Relaxed structures: P63mc GaN(0001)A on F-43m BP(111)B

4 cells of GaN(0001)A on 4 of BP(111)B, with [2-1-10] along [10-1]; the film is strained by +0.6% and +0.6% in the plane and −0.2% along its normal. The learned potential PET-MAD placed the film on the substrate, for up to three pairs of terminations. DFT then relaxed up to 6 Å on each side of the interface, with the rest of the substrate held and the rest of the film rigid, and the same atoms of each slab alone.

The strained slab of P63mc GaN(0001)A alone (36 Ga and 36 N atoms), relaxed in r2SCAN+rVV10:
72
Lattice="6.4021 0 0 -3.201 5.5444 0 0 0 35.84" pbc="T T F"
N -1.609 4.619 6.657
Ga 1.592 0.721 7.759
Ga -0.183 3.796 7.759
Ga 3.368 3.796 7.758
N 1.592 2.771 8.182
Ga 4.793 0.923 8.371
N 3.217 0.012 8.639
N 6.369 0.013 8.639
N 4.793 2.743 8.639
Ga 1.592 2.771 10.316
Ga -1.609 2.789 10.565
Ga -3.194 5.535 10.565
Ga -0.024 5.535 10.565
N 1.592 0.957 11.12
N 0.02 3.679 11.12
N 3.163 3.679 11.12
N 4.793 0.923 11.162
Ga 1.592 0.924 13.085
Ga 4.793 0.924 13.085
Ga -0.009 3.696 13.085
Ga 3.192 3.696 13.085
N 3.192 0 13.716
N 6.393 0 13.716
N 1.592 2.772 13.716
N 4.793 2.772 13.716
Ga 3.192 0 15.671
Ga 6.393 0 15.671
Ga 1.592 2.772 15.671
Ga 4.793 2.772 15.671
N 1.592 0.924 16.301
N 4.793 0.924 16.301
N -0.009 3.696 16.301
N 3.192 3.696 16.301
Ga 1.592 0.924 18.256
Ga 4.793 0.924 18.256
Ga -0.009 3.696 18.256
Ga 3.192 3.696 18.256
N 3.192 0 18.887
N 6.393 0 18.887
N 1.592 2.772 18.887
N 4.793 2.772 18.887
Ga 3.192 0 20.842
Ga 6.393 0 20.842
Ga 1.592 2.772 20.842
Ga 4.793 2.772 20.842
N 1.592 0.924 21.472
N 4.793 0.924 21.472
N -0.009 3.696 21.472
N 3.192 3.696 21.472
Ga 1.592 0.924 23.427
Ga 4.793 0.924 23.427
Ga -0.009 3.696 23.427
Ga 3.192 3.696 23.427
N 3.192 0 24.058
N 6.393 0 24.058
N 1.592 2.772 24.058
N 4.793 2.772 24.058
Ga 3.193 0 26.009
Ga 1.617 2.786 26.008
Ga 4.77 2.786 26.008
Ga 3.194 5.518 26.007
N 1.605 0.917 26.634
N 4.782 0.917 26.634
N -0.008 3.71 26.635
N 3.194 3.697 26.61
Ga 1.37 1.052 28.567
Ga 5.017 1.051 28.566
Ga -0.008 3.436 28.566
Ga 3.193 3.696 28.629
N 1.619 2.786 29.163
N 4.766 2.786 29.159
N 3.193 5.512 29.162

The interface (36 B, 36 Ga, 36 N and 36 P atoms), relaxed in r2SCAN+rVV10:
144
Lattice="6.4021 0 0 -3.201 5.5444 0 0 0 60.48" pbc="T T F"
B 0.001 0.061 6.961
B -1.555 2.751 6.96
B 1.553 2.755 6.96
P 1.666 0.895 7.138
P 4.736 0.891 7.14
P -0.001 3.779 7.136
P 3.2 3.703 7.191
B 1.612 0.921 9.179
B 4.798 0.921 9.18
B 0.004 3.706 9.178
B 3.204 3.699 9.232
P 0.004 1.849 9.823
P 3.204 1.844 9.839
P -1.592 4.624 9.838
P 1.598 4.625 9.839
B 0 1.848 11.796
B 3.201 1.848 11.796
B -1.601 4.62 11.796
B 1.601 4.62 11.796
P 0 0 12.45
P 3.201 0 12.45
P -1.601 2.772 12.45
P 1.601 2.772 12.45
B 0 0 14.41
B 3.201 0 14.41
B -1.6 2.772 14.41
B 1.601 2.772 14.41
P 1.601 0.924 15.064
P 4.802 0.924 15.064
P 0 3.696 15.064
P 3.201 3.696 15.064
B 1.601 0.924 17.024
B 4.802 0.924 17.024
B 0 3.696 17.024
B 3.201 3.696 17.024
P 0 1.848 17.677
P 3.201 1.848 17.677
P -1.601 4.62 17.677
P 1.601 4.62 17.677
B 0 1.848 19.637
B 3.201 1.848 19.637
B -1.601 4.62 19.637
B 1.601 4.62 19.637
P 0 0 20.291
P 3.201 0 20.291
P -1.6 2.772 20.291
P 1.601 2.772 20.291
B 0 0 22.251
B 3.201 0 22.251
B -1.601 2.772 22.251
B 1.601 2.772 22.251
P 1.601 0.924 22.905
P 4.802 0.924 22.905
P 0 3.696 22.905
P 3.201 3.696 22.905
B 1.599 0.926 24.856
B 4.8 0.924 24.886
B 0.001 3.694 24.856
B 3.197 3.695 24.856
P 0.011 1.855 25.526
P 3.186 1.855 25.525
P -1.602 4.62 25.492
P 1.598 4.605 25.525
B -1.603 4.619 27.438
B 0.022 1.861 27.494
B 3.173 1.861 27.494
B 1.597 4.59 27.494
P 4.798 2.774 28.08
P -0.006 5.542 28.08
P 3.2 5.542 28.08
P 1.597 2.771 28.282
Ga 3.213 0.009 30.397
Ga 6.377 0.008 30.396
Ga 4.796 2.749 30.396
B 1.595 2.77 30.469
N 1.594 1.152 30.945
N 0.193 3.579 30.945
N 2.996 3.579 30.946
N 4.796 0.922 31.024
Ga 1.594 0.961 32.914
Ga 0.027 3.675 32.914
Ga 3.161 3.675 32.914
Ga 4.795 0.922 32.958
N -1.607 2.784 33.53
N -3.196 5.535 33.53
N -0.019 5.535 33.53
N 1.594 2.77 33.591
Ga 1.594 2.77 35.502
Ga 4.795 2.77 35.502
Ga -0.007 5.542 35.502
Ga 3.194 5.542 35.502
N 1.594 0.922 36.133
N 4.795 0.922 36.133
N -0.007 3.694 36.133
N 3.194 3.694 36.133
Ga 1.594 0.922 38.088
Ga 4.795 0.922 38.088
Ga -0.007 3.694 38.088
Ga 3.194 3.694 38.088
N 1.594 2.77 38.718
N 4.795 2.77 38.718
N -0.007 5.542 38.718
N 3.194 5.542 38.718
Ga 1.594 2.77 40.673
Ga 4.795 2.77 40.673
Ga -0.007 5.542 40.673
Ga 3.194 5.542 40.673
N 1.594 0.922 41.304
N 4.795 0.922 41.304
N -0.007 3.694 41.304
N 3.194 3.694 41.304
Ga 1.594 0.922 43.259
Ga 4.795 0.922 43.259
Ga -0.007 3.694 43.259
Ga 3.194 3.694 43.259
N 1.594 2.77 43.89
N 4.795 2.77 43.89
N -0.007 5.542 43.89
N 3.194 5.542 43.89
Ga 1.594 2.77 45.845
Ga 4.795 2.77 45.845
Ga -0.007 5.542 45.845
Ga 3.194 5.542 45.845
N 1.594 0.922 46.475
N 4.795 0.922 46.475
N -0.007 3.694 46.475
N 3.194 3.694 46.475
Ga 1.595 0.922 48.437
Ga 4.795 0.926 48.461
Ga -0.01 3.693 48.461
Ga 3.198 3.693 48.461
N 0.004 0.004 49.022
N 3.186 0.003 49.023
N 1.594 2.76 49.022
N 4.795 2.77 49.02
Ga 1.594 2.802 51.031
Ga 0.022 5.524 51.031
Ga 3.167 5.525 51.031
Ga 4.794 2.768 51.082
N 4.795 0.922 51.462
N -0.009 3.69 51.461
N 3.196 3.691 51.461
N 1.595 0.921 51.617
Ga 1.602 0.932 53.55

The strained slab of P63mc GaN(0001)A alone (36 Ga and 36 N atoms), relaxed in r2SCAN+rVV10:
72
Lattice="6.4021 0 0 -3.201 5.5444 0 0 0 36" pbc="T T F"
Ga -1.609 2.825 6.571
Ga -3.166 5.517 6.571
Ga -0.056 5.514 6.571
N 1.59 0.927 6.833
N 4.791 0.923 6.822
N -0.003 3.691 6.833
N 3.187 3.692 6.833
Ga 1.591 0.962 8.775
Ga 0.025 3.675 8.773
Ga 3.157 3.675 8.775
Ga 4.792 0.923 8.895
N 4.792 2.774 9.428
N -0.012 5.541 9.428
N 3.194 5.541 9.428
N 1.591 2.771 9.459
Ga 1.591 2.772 11.393
Ga 4.792 2.772 11.393
Ga -0.009 5.544 11.393
Ga 3.192 5.544 11.393
N 1.591 0.923 12.023
N 4.792 0.923 12.023
N -0.009 3.696 12.023
N 3.192 3.696 12.023
Ga 1.591 0.923 13.978
Ga 4.792 0.923 13.978
Ga -0.009 3.695 13.978
Ga 3.192 3.695 13.978
N 1.591 2.772 14.609
N 4.792 2.772 14.609
N -0.009 5.544 14.609
N 3.192 5.544 14.609
Ga 1.591 2.772 16.564
Ga 4.792 2.772 16.564
Ga -0.009 5.544 16.564
Ga 3.192 5.544 16.564
N 1.591 0.923 17.195
N 4.792 0.923 17.195
N -0.009 3.696 17.195
N 3.192 3.696 17.195
Ga 1.591 0.923 19.149
Ga 4.792 0.923 19.149
Ga -0.009 3.695 19.149
Ga 3.192 3.695 19.149
N 1.591 2.772 19.78
N 4.792 2.772 19.78
N -0.009 5.544 19.78
N 3.192 5.544 19.78
Ga 1.591 2.772 21.735
Ga 4.792 2.772 21.735
Ga -0.009 5.544 21.735
Ga 3.192 5.544 21.735
N 1.591 0.923 22.366
N 4.792 0.923 22.366
N -0.009 3.696 22.366
N 3.192 3.696 22.366
Ga 1.592 0.924 24.327
Ga 4.793 0.928 24.351
Ga -0.013 3.694 24.351
Ga 3.196 3.695 24.351
N 0.001 0.006 24.913
N 3.183 0.005 24.913
N 1.592 2.762 24.913
N 4.793 2.772 24.91
Ga 1.591 2.804 26.921
Ga 0.02 5.526 26.922
Ga 3.164 5.527 26.922
Ga 4.792 2.77 26.973
N 4.793 0.924 27.352
N -0.011 3.691 27.352
N 3.193 3.692 27.351
N 1.593 0.923 27.507
Ga 1.599 0.934 29.441

The interface (36 B, 36 Ga, 36 N and 36 P atoms), relaxed in r2SCAN+rVV10:
144
Lattice="6.4021 0 0 -3.201 5.5444 0 0 0 60.48" pbc="T T F"
B 0.001 0.061 7.517
B -1.555 2.751 7.516
B 1.553 2.755 7.516
P 1.666 0.895 7.695
P 4.736 0.891 7.696
P 3.2 3.703 7.747
P -0.001 3.779 7.692
B 1.612 0.921 9.735
B 4.798 0.921 9.736
B 0.004 3.706 9.734
B 3.204 3.699 9.788
P 0.004 1.849 10.38
P 3.204 1.844 10.396
P -1.592 4.624 10.394
P 1.598 4.625 10.396
B 0 1.848 12.353
B 3.201 1.848 12.353
B -1.601 4.62 12.353
B 1.601 4.62 12.353
P 0 0 13.006
P 3.201 0 13.006
P -1.601 2.772 13.006
P 1.601 2.772 13.006
B 0 0 14.966
B 3.201 0 14.966
B -1.6 2.772 14.966
B 1.601 2.772 14.966
P 1.601 0.924 15.62
P 4.802 0.924 15.62
P 0 3.696 15.62
P 3.201 3.696 15.62
B 1.601 0.924 17.58
B 4.802 0.924 17.58
B 0 3.696 17.58
B 3.201 3.696 17.58
P 0 1.848 18.233
P 3.201 1.848 18.233
P -1.601 4.62 18.233
P 1.601 4.62 18.233
B 0 1.848 20.194
B 3.201 1.848 20.194
B -1.601 4.62 20.194
B 1.601 4.62 20.194
P 0 0 20.847
P 3.201 0 20.847
P -1.6 2.772 20.847
P 1.601 2.772 20.847
B 0 0 22.807
B 3.201 0 22.807
B -1.601 2.772 22.807
B 1.601 2.772 22.807
P 1.601 0.924 23.461
P 4.802 0.924 23.461
P 0 3.696 23.461
P 3.201 3.696 23.461
B 1.621 0.923 25.409
B 4.78 0.916 25.388
B -0.004 3.695 25.432
B 3.2 3.711 25.459
P -0.012 1.804 25.975
P 3.217 1.853 26.119
P -1.592 4.643 26.109
P 1.586 4.646 26.104
B -0.024 1.751 27.856
B -1.589 4.661 28.097
B 1.571 4.658 28.089
B 3.223 1.84 28.161
P 1.516 2.743 28.49
P -1.495 2.778 28.583
P 3.191 5.524 28.832
P 3.196 0.021 28.911
N -0.802 2.847 30.134
B 0.615 2.873 30.13
Ga 0.006 0.144 31.62
Ga 3.189 0.128 31.709
Ga -1.543 2.941 31.896
Ga 1.558 2.969 31.868
N 4.804 1.041 32.344
N 1.593 1.045 32.366
N 3.215 3.856 32.355
N -0.033 3.936 32.58
Ga 1.59 1.062 34.34
Ga 4.796 1.057 34.338
Ga 3.197 3.857 34.347
Ga -0.015 3.884 34.455
N -0.008 0.15 34.982
N 3.194 0.19 35.02
N -1.62 2.909 34.99
N 1.601 2.92 34.985
Ga -0.009 0.156 36.947
Ga 3.192 0.156 36.947
Ga -1.609 2.928 36.947
Ga 1.592 2.928 36.947
N 1.592 1.08 37.578
N 4.793 1.08 37.578
N -0.009 3.853 37.578
N 3.192 3.853 37.578
Ga 1.592 1.08 39.533
Ga 4.793 1.08 39.533
Ga -0.009 3.853 39.533
Ga 3.192 3.853 39.533
N -0.009 0.156 40.163
N 3.192 0.156 40.163
N -1.609 2.928 40.163
N 1.592 2.928 40.163
Ga -0.009 0.156 42.118
Ga 3.192 0.156 42.118
Ga -1.609 2.928 42.118
Ga 1.592 2.928 42.118
N 1.592 1.08 42.749
N 4.793 1.08 42.749
N -0.009 3.853 42.749
N 3.192 3.853 42.749
Ga 1.592 1.08 44.704
Ga 4.793 1.08 44.704
Ga -0.009 3.853 44.704
Ga 3.192 3.853 44.704
N -0.009 0.156 45.335
N 3.192 0.156 45.335
N -1.609 2.928 45.335
N 1.592 2.928 45.335
Ga -0.009 0.156 47.289
Ga 3.192 0.156 47.289
Ga -1.609 2.928 47.289
Ga 1.592 2.928 47.289
N 1.592 1.08 47.92
N 4.793 1.08 47.92
N -0.009 3.853 47.92
N 3.192 3.853 47.92
Ga 1.615 1.068 49.87
Ga 4.769 1.068 49.87
Ga -0.008 3.881 49.87
Ga 3.193 3.853 49.871
N -0.009 0.143 50.497
N 3.192 0.158 50.472
N -1.621 2.936 50.497
N 1.604 2.937 50.497
Ga -0.007 0.414 52.428
Ga -1.384 2.8 52.428
Ga 1.37 2.8 52.429
Ga 3.192 0.157 52.491
N 1.62 1.065 53.024
N 4.767 1.064 53.021
N -0.008 3.883 53.025
